Relaxed surfaces of MgGeP2 (I-42d)

Miller indices refer to the conventional cell with roughly a = 5.8 Å, c = 10.6 Å. A slab's termination, or an adsorbate's site, needn't be the most stable one. Unless it was free, the lattice is the bulk crystal's, which may come from another functional.

A (211) slab (10 Ge, 10 Mg and 20 P atoms), relaxed in r2SCAN+rVV10 with the first 14 atoms held:
40
Lattice="6.6684 0 0 -0.7879 10.4949 0 0 0 26.3636" pbc="T T F"
P 1.819 2.273 11.149
Ge 2.546 8.126 11.538
P 0.333 8.827 11.699
Ge 1.698 4.365 12.163
P 6.153 4.97 12.551
Mg 0.849 0.603 12.788
P 5.153 1.388 13.253
Mg 5.88 7.336 13.414
P 3.517 8.217 13.651
Ge 5.032 3.575 14.039
P 2.818 4.276 14.201
Ge 3.395 10.308 14.665
P 1.97 0.419 15.053
Mg 2.546 6.547 15.29
Ge 4.145 3.85 7.262
P 1.856 3.516 7.435
P 0.924 0.016 8.1
Mg 3.403 0.404 8.33
P 5.832 6.818 8.421
Mg 1.377 5.76 8.568
Ge 0.754 2.157 9.005
P 5.094 2.655 9.082
Ge 5.992 8.806 9.567
P 3.767 9.518 10.099
Mg 5.065 5.162 10.186
P 2.699 5.927 10.764
Mg 4.169 1.38 11.024
P 0.201 7.345 15.584
Mg 1.723 2.796 15.967
P 6.039 3.702 16.179
Ge 0.101 9.384 16.602
P 4.539 10.319 16.762
Ge 5.978 5.852 17.036
Mg 4.641 2.192 17.547
P 3.839 6.528 17.533
Mg 3.102 8.799 18.121
Ge 2.389 5.05 18.364
P 2.394 2.857 18.498
P 0.711 8.624 18.852
P 0.526 6.397 18.998

A (102) slab (12 Ge, 12 Mg and 24 P atoms), relaxed in r2SCAN+rVV10:
48
Lattice="5.7574 0 0 0 15.6258 0 0 0 24.2854" pbc="T T F"
P 4.332 2.129 6.889
P 3.978 13.61 7.007
P 4.551 5.808 7.072
P 4.231 9.488 7.317
Mg 5.441 15.544 7.545
Mg 5.467 11.713 7.594
Ge 5.441 3.795 7.752
Ge 5.499 7.695 7.897
Mg 3 1.768 9.063
Mg 2.963 5.655 9.106
Ge 3.031 13.492 9.064
P 1.553 7.731 9.224
Ge 2.911 9.652 9.24
P 1.649 11.58 9.214
P 1.372 3.727 9.3
P 1.548 15.314 9.269
P 4.379 13.463 11.005
P 4.574 1.592 11.092
Ge 0.102 15.257 11.117
Ge 0.086 3.539 11.244
P 4.394 5.37 11.21
P 4.2 9.445 11.181
Mg 0.087 11.397 11.22
Mg 0.043 7.48 11.3
Mg 2.922 1.446 12.986
Ge 2.964 5.386 13.041
P 1.516 3.556 13.075
Mg 2.966 13.154 13.066
P 1.321 15.106 13.104
P 1.696 7.333 13.193
Ge 2.981 9.294 13.168
P 1.5 11.088 13.281
P 4.25 5.198 14.985
P 4.427 9.237 15.017
Ge 0.032 14.899 15.046
P 4.431 1.194 15.062
P 4.528 12.972 15.071
Mg 0.084 3.27 15.18
Mg 0.121 7.158 15.223
Ge 0.152 11.059 15.222
Ge 2.62 1.23 16.388
Ge 2.562 5.131 16.533
Mg 2.562 9.007 16.74
Mg 2.588 12.838 16.691
P 1.352 15.063 16.969
P 1.673 3.118 17.214
P 1.099 10.941 17.278
P 1.453 6.796 17.396

A (110) slab (6 Ge, 6 Mg and 12 P atoms), relaxed in r2SCAN+rVV10:
24
Lattice="6.6684 0 0 -1.6975 6.4487 0 0 0 24.7441" pbc="T T F"
P -0.773 5.59 6.883
P 3.572 2.636 7.301
Mg 3.157 0.099 7.589
Ge 5.654 3.575 7.704
P 0.328 2.407 9.14
Mg -1.64 6.331 9.187
Ge 2.537 3.162 9.309
P 2.671 5.48 9.512
P 3.507 2.26 11.242
Mg -0.787 3.143 11.342
P -0.537 5.684 11.408
Ge 1.683 6.386 11.413
P 2.798 5.684 13.336
Ge -1.651 6.386 13.331
Mg 2.548 3.143 13.402
P 0.173 2.26 13.502
P -0.664 5.48 15.232
Ge -0.797 3.162 15.435
P 3.662 2.407 15.604
Mg 1.695 6.331 15.557
Ge 2.32 3.575 17.04
Mg 6.491 0.099 17.155
P 0.238 2.636 17.443
P 2.561 5.59 17.861

A (116) slab (14 Ge, 14 Mg and 28 P atoms), relaxed in r2SCAN+rVV10 with the first 24 atoms held:
56
Lattice="8.1422 0 0 0 13.3063 0 0 0 24.4681" pbc="T T F"
Mg 0 5.833 10.392
Ge 4.071 5.833 10.392
Mg 2.036 12.486 10.392
Ge 6.107 12.486 10.392
P 1.912 1.685 10.747
P 0.123 8.338 10.747
P 6.23 1.459 10.845
P 3.948 8.112 10.845
Ge 0 2.096 12.008
Mg 4.071 2.096 12.008
Ge 2.036 8.749 12.008
Mg 6.107 8.749 12.008
P 4.194 4.602 12.363
P 5.983 11.255 12.363
P 8.019 4.376 12.46
P 2.159 11.029 12.46
Mg 2.036 5.013 13.623
Ge 6.107 5.013 13.623
Mg 0 11.666 13.623
Ge 4.071 11.666 13.623
P 0.123 0.865 13.979
P 1.912 7.518 13.979
P 3.948 0.639 14.076
P 6.23 7.292 14.076
P 0.182 2.699 7.249
P 1.854 9.352 7.249
Mg 7.703 0.344 7.549
P 3.905 2.379 7.46
Mg 2.475 6.997 7.549
P 6.272 9.032 7.46
Ge 4.934 0.434 7.61
Ge 5.244 7.087 7.61
Mg 6.208 3.009 8.605
Mg 3.97 9.662 8.605
Ge 1.939 2.821 8.674
Ge 0.097 9.474 8.674
P 2.147 5.134 9.236
P 5.991 5.504 9.163
P 8.031 11.787 9.236
P 4.187 12.157 9.163
Ge 1.969 1.112 15.272
Mg 6.112 1.316 15.268
Ge 0.066 7.765 15.272
Mg 4.066 7.969 15.268
P 1.933 3.407 15.723
P 5.81 3.866 15.708
P 0.103 10.06 15.723
P 4.367 10.52 15.708
Ge 3.699 4.623 16.355
Ge 6.478 11.276 16.355
Mg 8.053 4.587 16.635
Mg 2.125 11.241 16.635
P 3.057 6.607 17.241
P 7.12 13.26 17.241
P 1.178 0.124 17.32
P 0.857 6.777 17.32

A (100) slab (16 Ge, 16 Mg and 32 P atoms), relaxed in r2SCAN+rVV10:
64
Lattice="10.5629 0 0 0 11.5148 0 0 0 25.8348" pbc="T T F"
P 4.746 3.8 7.186
P 8.458 4.837 7.186
P 6.116 2.062 7.367
P 7.087 6.574 7.367
Ge 8.167 8.669 8.381
Ge 5.037 11.482 8.381
Mg 3.025 3.03 8.8
Ge 7.707 3.165 8.771
Ge 5.497 5.471 8.771
Mg 10.179 5.606 8.8
Mg 3.481 9.314 8.959
Mg 9.722 10.836 8.959
P 6.602 10.075 9.615
P 9.17 1.646 9.867
P 4.033 6.99 9.867
P 3.947 1.17 10.097
P 1.32 4.318 10.112
P 9.257 7.466 10.097
P 1.32 10.075 10.169
P 6.602 4.318 10.396
Mg 7.716 0.001 11.394
Ge 10.536 2.844 11.39
Ge 2.667 5.792 11.39
Mg 5.488 8.635 11.394
Ge 2.59 0.014 11.515
Ge 0.051 8.622 11.515
Mg 5.095 2.789 11.627
Mg 8.108 5.847 11.627
P 1.262 1.463 12.717
P 1.379 7.174 12.717
P 9.133 9.891 12.86
P 4.07 10.26 12.86
P 9.352 4.134 12.975
P 3.852 4.502 12.975
P 6.543 1.416 13.118
P 6.66 7.22 13.118
Mg 10.377 0.09 14.208
Mg 2.827 8.547 14.208
Ge 7.871 2.865 14.32
Ge 5.332 5.771 14.32
Ge 5.255 0.034 14.445
Mg 2.435 2.878 14.441
Mg 0.206 5.758 14.441
Ge 7.949 8.602 14.445
P 1.32 10.075 15.439
P 9.228 1.708 15.738
P 6.602 4.318 15.666
P 3.976 6.928 15.738
P 6.602 10.075 15.723
P 3.889 1.232 15.967
P 9.315 7.404 15.967
P 1.32 4.318 16.22
Mg 4.441 3.557 16.875
Mg 8.763 5.079 16.875
Mg 4.898 8.788 17.035
Mg 8.306 11.363 17.035
Ge 0.216 8.922 17.064
Ge 2.425 11.229 17.064
Ge 10.318 2.911 17.454
Ge 2.885 5.725 17.454
P 0.835 0.817 18.468
P 1.806 7.82 18.468
P 3.176 9.557 18.649
P 10.027 10.594 18.649

A (323) slab (16 Ge, 16 Mg and 32 P atoms), relaxed in r2SCAN+rVV10 with the first 24 atoms held:
64
Lattice="10.5244 0 0 -3.7259 11.4385 0 0 0 25.6842" pbc="T T F"
Mg 1.575 3.411 10.889
P -1.248 6.786 10.939
Ge 8.412 4.648 11.253
P 5.494 8.08 11.523
Ge 4.724 5.886 11.617
P 1.997 9.467 11.93
Mg 1.037 7.123 11.98
P -1.595 10.648 12.074
Mg -2.65 8.361 12.344
P 8.777 0.297 12.393
Ge 4.187 9.598 12.707
P 4.994 1.591 12.977
Ge 0.499 10.836 13.071
Mg 0.538 0.635 13.434
P 1.498 2.979 13.385
P 8.43 4.159 13.528
Mg 7.375 1.872 13.798
P 4.552 5.247 13.848
Ge 3.687 3.109 14.161
P 0.769 6.541 14.431
Ge 0 4.347 14.525
P 7.797 7.928 14.839
Mg 6.837 5.584 14.889
P 4.205 9.109 14.982
P 4.133 4.852 7.184
P 8.144 6.882 7.266
P 1.001 6.628 7.516
Ge 4.168 2.596 7.623
Mg -0.805 4.899 8.005
Mg 6.159 5.8 8.337
Mg 6.875 8.861 8.251
P -0.069 9.822 8.556
Ge 2.967 6.232 8.668
Ge -0.727 7.63 8.758
P -3.512 11.297 8.809
P 6.981 0.773 8.97
P 4.641 8.194 9.367
Mg 2.397 9.909 9.419
P 3.139 1.983 9.599
Ge -1.411 11.234 9.793
Ge 8.994 0.892 10.026
P -0.809 3.205 9.963
Mg 5.515 2.058 10.514
P 6.226 4.515 10.498
P 2.637 5.635 10.823
Mg 3.173 6.834 15.294
P 0.331 10.141 15.354
Ge -0.645 8.03 15.719
P 0.205 0.145 15.92
Ge 6.371 9.35 15.955
Mg 2.659 10.661 16.097
Mg 2.603 0.418 16.395
P 7.298 1.503 16.352
P 3.758 2.622 16.458
P -0.081 3.77 16.804
Ge 9.452 1.606 17.271
Mg 2.339 4.459 17.35
P 6.649 4.781 17.357
Mg -1.573 5.565 17.736
Ge 5.749 2.619 17.751
Ge 5.405 6.565 17.811
P 3.204 6.783 17.882
P -1.473 8.063 18.046
P 6.843 8.435 18.109

A (321) slab (14 Ge, 14 Mg and 28 P atoms), relaxed in r2SCAN+rVV10 with the first 22 atoms held:
56
Lattice="6.6684 0 0 0.9096 16.6279 0 0 0 26.0598" pbc="T T F"
P 3.667 10.035 11.005
Ge 0.849 2.628 11.107
P 5.304 3.345 11.161
Mg 3.395 12.505 11.502
P 1.031 13.411 11.604
Mg 5.032 5.754 11.897
P 2.668 6.6 12.237
Ge 0.91 15.631 12.291
P 5.365 16.288 12.584
Ge 2.546 8.88 12.686
P 7.001 9.597 12.74
Mg 4.183 2.129 13.081
P 1.819 3.036 13.183
Mg 6.729 12.007 13.476
P 4.366 12.852 13.816
Ge 1.698 5.256 13.87
P 6.153 5.912 14.163
Ge 4.244 15.133 14.265
P 2.031 15.85 14.319
Mg 5.88 8.382 14.66
P 3.517 9.288 14.761
Mg 0.849 1.631 15.054
P 4.93 4.529 7.344
Mg 0.718 5.118 7.602
P 2.327 7.289 7.908
P 4.196 0.938 8.131
Ge 4.354 6.473 8.335
Mg 6.532 0.83 8.679
P 6.595 10.71 8.941
Mg 2.185 9.586 9.044
Ge 4.206 3.004 9.079
P 1.907 3.653 9.309
P 4.35 13.671 9.353
P 5.895 7.152 9.878
Ge 6.247 12.789 9.937
Mg 1.61 6.127 10.116
Mg 4.465 16.087 10.174
P 1.134 0.321 10.709
Ge 5.871 9.391 10.699
P 5.159 2.478 15.457
Ge 3.382 11.487 15.54
P 1.139 12.163 15.786
Ge 5.007 4.773 15.882
P 2.801 5.478 15.899
Mg 7.343 14.605 16.028
P 4.973 15.502 16.45
Ge 3.668 1.148 16.589
Mg 2.758 7.878 16.66
P 0.506 8.774 16.781
P 1.737 1.667 17.486
Mg 1.319 4.161 17.462
Ge 6.986 10.944 17.717
P 4.542 11.1 17.679
Ge 5.603 7.627 17.813
P 5.709 5.285 18.045
P 4.001 9.124 18.507

A (103) slab (16 Ge, 16 Mg and 32 P atoms), relaxed in r2SCAN+rVV10 with the first 26 atoms held:
64
Lattice="5.7574 0 0 0 20.2461 0 0 0 26.3351" pbc="T T F"
P 1.439 4.823 11.006
P 4.318 14.946 11.006
Mg 2.879 6.889 11.29
Mg 0 17.012 11.29
P 1.265 8.805 11.666
P 4.144 18.928 11.666
Mg 0 0.599 12.041
Mg 2.879 10.722 12.041
P 4.318 2.665 12.326
P 1.439 12.788 12.326
Ge 0 4.433 12.792
Ge 2.879 14.556 12.792
P 4.492 6.35 13.168
P 1.614 16.473 13.168
Ge 0 8.266 13.543
Ge 2.879 18.389 13.543
P 4.318 10.035 14.009
P 1.439 20.158 14.009
Mg 2.879 1.977 14.294
Mg 0 12.1 14.294
P 1.265 3.894 14.669
P 4.144 14.017 14.669
Mg 2.879 5.81 15.045
Mg 0 15.934 15.045
P 1.439 7.876 15.33
P 4.318 17.999 15.33
P 2.358 5.234 7.493
P 1.452 9.325 7.846
P 4.194 19.817 7.941
Ge 2.742 7.428 8.193
P 1.086 13.615 8.407
Ge 5.076 17.711 8.361
Mg 5.309 1.69 8.538
P 3.843 3.927 8.548
Mg 2.549 11.58 8.535
Mg 0.171 5.329 8.927
Mg 2.666 15.41 9.141
P 1.438 17.67 9.219
P 4.595 7.412 9.431
Ge 0.058 9.348 9.756
Ge 2.799 19.513 9.753
P 1.541 1.233 10.103
P 4.511 11.24 10.1
Ge 0.089 13.19 10.42
Ge 2.871 3.114 10.556
Ge 5.75 19.708 15.779
Ge 2.968 9.632 15.915
P 4.42 1.343 16.232
P 1.632 11.582 16.235
Ge 5.678 3.309 16.582
Ge 2.936 13.474 16.579
P 1.716 15.411 16.904
P 4.317 5.152 17.116
Mg 5.545 7.412 17.194
Mg 3.05 17.493 17.408
Mg 2.43 0.887 17.797
Mg 5.427 11.242 17.8
P 0.964 18.895 17.787
P 3.965 9.207 17.928
Ge 2.197 5.111 17.974
Ge 5.621 15.394 18.142
P 1.316 3.005 18.394
P 4.331 13.497 18.489
P 5.236 17.588 18.842

A (101) slab (12 Ge, 12 Mg and 24 P atoms), relaxed in r2SCAN+rVV10 with the first 22 atoms held:
48
Lattice="6.6684 0 0 -1.6975 10.3866 0 0 0 29.4857" pbc="T T F"
Mg 4.183 1.189 11.583
Mg 0 6.383 11.583
P 3.212 3.443 12.215
P -0.971 8.636 12.215
Mg 0.849 2.785 12.847
Mg 3.334 7.978 12.847
P -0.272 4.917 13.632
P 2.213 10.111 13.632
Ge 4.183 4.381 14.111
Ge 0 9.574 14.111
P 0.577 1.127 14.743
P 3.062 6.32 14.743
Ge 5.032 0.783 15.375
Ge 0.849 5.977 15.375
P 4.061 2.843 15.854
P -0.122 8.037 15.854
Mg 1.698 2.379 16.639
Mg 4.183 7.572 16.639
P 0.727 4.632 17.27
P 3.212 9.826 17.27
Mg 5.032 3.975 17.902
Mg 0.849 9.168 17.902
P 1.861 6.269 7.428
Mg -0.557 6.9 8.137
Mg 3.757 2.138 8.301
P 4.693 8.981 8.382
P 1.975 4.244 8.46
Ge -0.315 3.128 8.861
Ge 2.585 8.118 8.994
P 1.374 10.253 9.469
P 5.449 5.118 9.752
Ge -0.888 9.973 10.228
Ge 3.246 4.905 10.411
P -0.062 1.698 10.752
P 2.336 6.92 10.933
P 3.802 6.115 18.521
P 1.604 0.972 18.757
Ge 6.047 0.334 19.183
Ge 1.672 5.618 19.157
P 4.996 2.316 19.84
P 0.35 7.429 19.966
Ge 4.639 7.053 20.418
Ge 2.812 1.827 20.699
P 4.062 9.262 21.015
Mg 1.517 9.449 21.04
P 2.114 4.211 21.084
Mg 6.001 4.059 21.389
P 3.834 5.39 22.044

A (112) slab (16 Ge, 16 Mg and 32 P atoms), relaxed in r2SCAN+rVV10 with the first 24 atoms held:
64
Lattice="8.1422 0 0 0 13.3368 0 0 0 27.2174" pbc="T T F"
Mg 2.036 1.637 11.288
Ge 6.107 1.637 11.288
Mg 0 4.971 11.288
Ge 4.071 4.971 11.288
Mg 2.036 8.305 11.288
Ge 6.107 8.305 11.288
Mg 0 11.639 11.288
Ge 4.071 11.639 11.288
P 6.23 1.758 13.609
P 3.948 5.093 13.609
P 6.23 8.427 13.609
P 3.948 11.761 13.609
P 1.912 1.909 13.804
P 0.123 5.243 13.804
P 1.912 8.577 13.804
P 0.123 11.911 13.804
Ge 0 0.788 14.512
Mg 4.071 0.788 14.512
Ge 2.036 4.122 14.512
Mg 6.107 4.122 14.512
Ge 0 7.456 14.512
Mg 4.071 7.456 14.512
Ge 2.036 10.791 14.512
Mg 6.107 10.791 14.512
P 4.012 6.43 6.929
P 6.272 2.889 6.998
P 0.352 0.252 7.148
P 1.835 3.605 7.086
P 0.161 6.774 7.18
P 1.808 10.112 7.23
Mg 6.165 5.567 7.954
Ge 2.136 5.718 8.002
Mg 6.154 0.565 8.083
Ge 0.116 2.479 8.111
Mg 4.082 3.27 8.085
Mg 3.741 8.558 8.133
Ge 0.376 8.7 8.261
Ge 1.516 12.117 8.321
P 8.051 2.58 10.438
P 2.148 5.926 10.371
P 7.987 9.304 10.386
P 2.181 12.623 10.412
P 5.956 12.798 10.444
P 5.997 6.083 10.546
P 4.216 9.44 10.508
P 4.181 2.764 10.576
P 7.946 0.848 16.842
P 2.213 4.165 16.845
P 7.953 7.659 16.781
P 2.114 10.928 16.945
P 4.307 1.228 16.993
P 4.098 7.739 16.964
P 5.972 11.268 16.994
P 5.913 4.484 17.161
Mg 2.148 0.105 17.268
Mg 8.077 3.292 17.288
Mg 1.959 6.538 17.311
Ge 4.148 9.937 17.555
Ge 6.031 6.737 17.709
Mg 7.963 9.923 17.772
Ge 6.046 0.088 18.143
Ge 4.031 3.303 18.182
P 5.593 9.942 19.446
P 6.62 8.154 19.612

A (111) slab (24 Ge, 24 Mg and 48 P atoms), relaxed in r2SCAN+rVV10 with the first 36 atoms held:
96
Lattice="8.1422 0 0 0 22.6405 0 0 0 25.7162" pbc="T T F"
Mg 0 9.856 10.959
Ge 4.071 9.856 10.959
Ge 0 21.176 10.959
Mg 4.071 21.176 10.959
P 0.123 5.472 11.319
P 4.194 16.793 11.319
P 3.948 5.384 11.549
P 8.019 16.704 11.549
Ge 2.036 6.66 11.908
Mg 6.107 6.66 11.908
Mg 2.036 17.98 11.908
Ge 6.107 17.98 11.908
P 5.983 2.276 12.268
P 1.912 13.597 12.268
P 2.159 2.188 12.498
P 6.23 13.508 12.498
Mg 0 3.464 12.858
Ge 4.071 3.464 12.858
Ge 0 14.784 12.858
Mg 4.071 14.784 12.858
P 4.194 10.4 13.218
P 0.123 21.721 13.218
P 8.019 10.312 13.448
P 3.948 21.632 13.448
Ge 2.036 0.268 13.808
Mg 6.107 0.268 13.808
Mg 2.036 11.588 13.808
Ge 6.107 11.588 13.808
P 1.912 7.204 14.168
P 5.983 18.525 14.168
P 6.23 7.116 14.398
P 2.159 18.436 14.398
Ge 0 8.392 14.757
Mg 4.071 8.392 14.757
Mg 0 19.712 14.757
Ge 4.071 19.712 14.757
P 4.65 7.048 7.038
P 7.969 19.534 7.044
P 3.46 17.95 7.544
P 0.158 6.61 7.619
Ge 2.129 12.167 7.578
Mg 5.099 4.801 8.072
P 5.95 15.418 8.101
Mg 6.065 18.186 8.165
Ge 1.627 19.154 8.292
Mg 6.709 21.513 8.281
P 7.054 3.285 8.437
Mg 2.543 7.211 8.426
Ge 6.299 7.565 8.37
P 2.194 14.658 8.573
Ge 4.003 16.195 9.035
P 4.61 0.38 9.131
Ge 0.429 4.894 9.168
P 0.233 11.859 9.212
Mg 8.126 15.76 9.2
P 0.129 0.424 9.638
P 3.035 4.442 9.579
P 3.894 11.783 9.551
Mg 6.123 13.249 9.741
Mg 2.536 1.685 9.964
Ge 6.324 1.669 9.997
Ge 1.982 12.993 10.159
P 6.039 8.674 10.382
P 1.903 19.999 10.397
P 2.183 8.537 10.54
P 6.2 19.846 10.526
P 4.017 4.159 15.004
P 0.135 15.351 15.059
P 7.829 3.957 15.442
P 4.084 15.204 15.44
Ge 2.108 16.405 15.715
Ge 5.881 5.249 15.784
Mg 1.815 5.299 15.758
Mg 6.2 16.639 15.83
P 1.884 1.054 16.093
P 6.005 12.073 16.101
Ge 7.871 1.855 16.232
P 2.28 11.998 16.281
Mg 0.121 13.182 16.282
P 6.03 0.635 16.51
Mg 4.162 2.45 16.76
P 4.239 20.247 17.029
Mg 1.981 21.41 16.985
P 0.547 8.701 17.093
Ge 4.115 13.361 17.077
Mg 6.41 9.834 17.196
P 4.129 8.914 17.271
P 8.074 19.997 17.282
P 7.571 17.86 17.731
Ge 3.474 6.843 17.752
Mg 2.539 18.629 17.817
P 1.185 6.713 17.876
Ge 2.225 10.283 17.916
P 4.938 5.085 17.97
P 1.24 16.64 17.955
Ge 6.169 21.345 18.089

A (101) slab (12 Ge, 12 Mg and 24 P atoms), relaxed in r2SCAN+rVV10:
48
Lattice="5.7574 0 0 0 12.03 0 0 0 29.4857" pbc="T T F"
P 5.025 10.935 7.559
Mg 5.581 8.434 8.123
P 4.348 6.2 8.315
Mg 2.049 2.545 8.377
P 0.986 0.033 8.544
Ge 0.146 4.456 8.834
Ge 3.109 10.693 9.144
P 1.87 8.719 9.526
P 4.323 2.748 9.645
Ge 3.033 6.784 10.181
Ge 5.523 0.895 10.437
P 1.425 5.183 10.741
P 4.222 11.166 11.099
Mg 0.144 9.234 11.499
Mg 2.886 3.348 11.651
P 4.219 7.404 12.132
P 1.225 1.473 12.167
Mg 0.06 5.575 12.793
Mg 2.77 11.678 13.047
P 1.434 9.644 13.639
P 4.36 3.673 13.667
Ge 2.936 7.908 14.043
Ge 0.004 1.883 14.11
P 1.669 6.048 14.679
P 4.548 0.034 14.806
Ge 2.883 4.199 15.375
Ge 0.057 10.204 15.443
P 1.481 2.41 15.819
P 4.313 8.469 15.847
Mg 5.648 6.434 16.439
Mg 2.938 0.507 16.693
P 4.104 4.61 17.318
P 1.341 10.708 17.354
Mg 0.007 2.734 17.835
Mg 3.023 8.878 17.987
P 1.343 6.946 18.386
P 4.304 0.9 18.745
Ge 2.645 5.187 19.048
Ge 0.155 11.329 19.305
P 1.444 3.334 19.841
P 4.748 9.393 19.96
Ge 0.23 7.42 20.342
Ge 3.025 1.626 20.652
P 3.865 6.05 20.942
Mg 4.928 3.538 21.109
P 1.469 11.913 21.171
Mg 2.702 9.679 21.363
P 2.146 7.178 21.926

A (101) slab (16 Ge, 16 Mg and 32 P atoms), relaxed in r2SCAN+rVV10:
64
Lattice="5.7574 0 0 0 12.03 0 0 0 34.541" pbc="T T F"
P 5.022 10.929 7.561
Mg 5.567 8.422 8.117
P 4.338 6.184 8.314
Mg 2.026 2.539 8.387
P 0.98 0.026 8.551
Ge 0.134 4.452 8.868
Ge 3.108 10.682 9.141
P 1.868 8.705 9.502
P 4.304 2.74 9.645
Ge 3.024 6.772 10.176
Ge 5.507 0.889 10.439
P 1.408 5.194 10.775
P 4.216 11.152 11.1
Mg 0.143 9.216 11.473
Mg 2.876 3.351 11.654
P 4.21 7.394 12.12
P 1.204 1.483 12.169
Mg 0.063 5.604 12.854
Mg 2.758 11.7 13.031
P 1.445 9.645 13.596
P 4.346 3.695 13.667
Ge 2.94 7.898 14.03
Ge 5.755 1.915 14.116
P 4.523 0.066 14.803
P 1.656 6.091 14.759
Ge 2.903 4.239 15.4
Ge 0.015 10.202 15.352
P 1.48 2.442 15.829
P 4.325 8.453 15.817
Mg 0.023 6.552 16.649
Mg 2.898 0.52 16.687
P 1.298 10.665 17.245
P 4.177 4.692 17.296
Mg 0.019 2.807 17.854
Mg 2.902 8.805 17.892
P 4.359 0.885 18.712
P 1.446 6.904 18.724
Ge 0.024 11.118 19.141
Ge 2.894 5.155 19.189
P 1.644 3.261 19.738
P 4.535 9.267 19.782
Ge 2.876 1.412 20.425
Ge 0.061 7.459 20.511
P 4.323 5.712 20.945
P 1.467 11.662 20.874
Mg 5.636 3.657 21.51
Mg 2.942 9.753 21.687
P 4.083 1.844 22.372
P 1.331 7.963 22.421
Mg 5.755 12.006 22.887
Mg 3.022 6.141 23.068
P 1.338 4.205 23.441
P 4.287 10.163 23.766
Ge 2.628 2.438 24.101
Ge 0.145 8.585 24.365
P 1.425 0.587 24.896
P 4.746 6.652 25.039
Ge 0.229 4.675 25.4
Ge 3.012 10.905 25.673
P 3.859 3.301 25.99
Mg 4.904 0.788 26.154
P 1.46 9.173 26.227
Mg 2.688 6.935 26.424
P 2.143 4.428 26.98
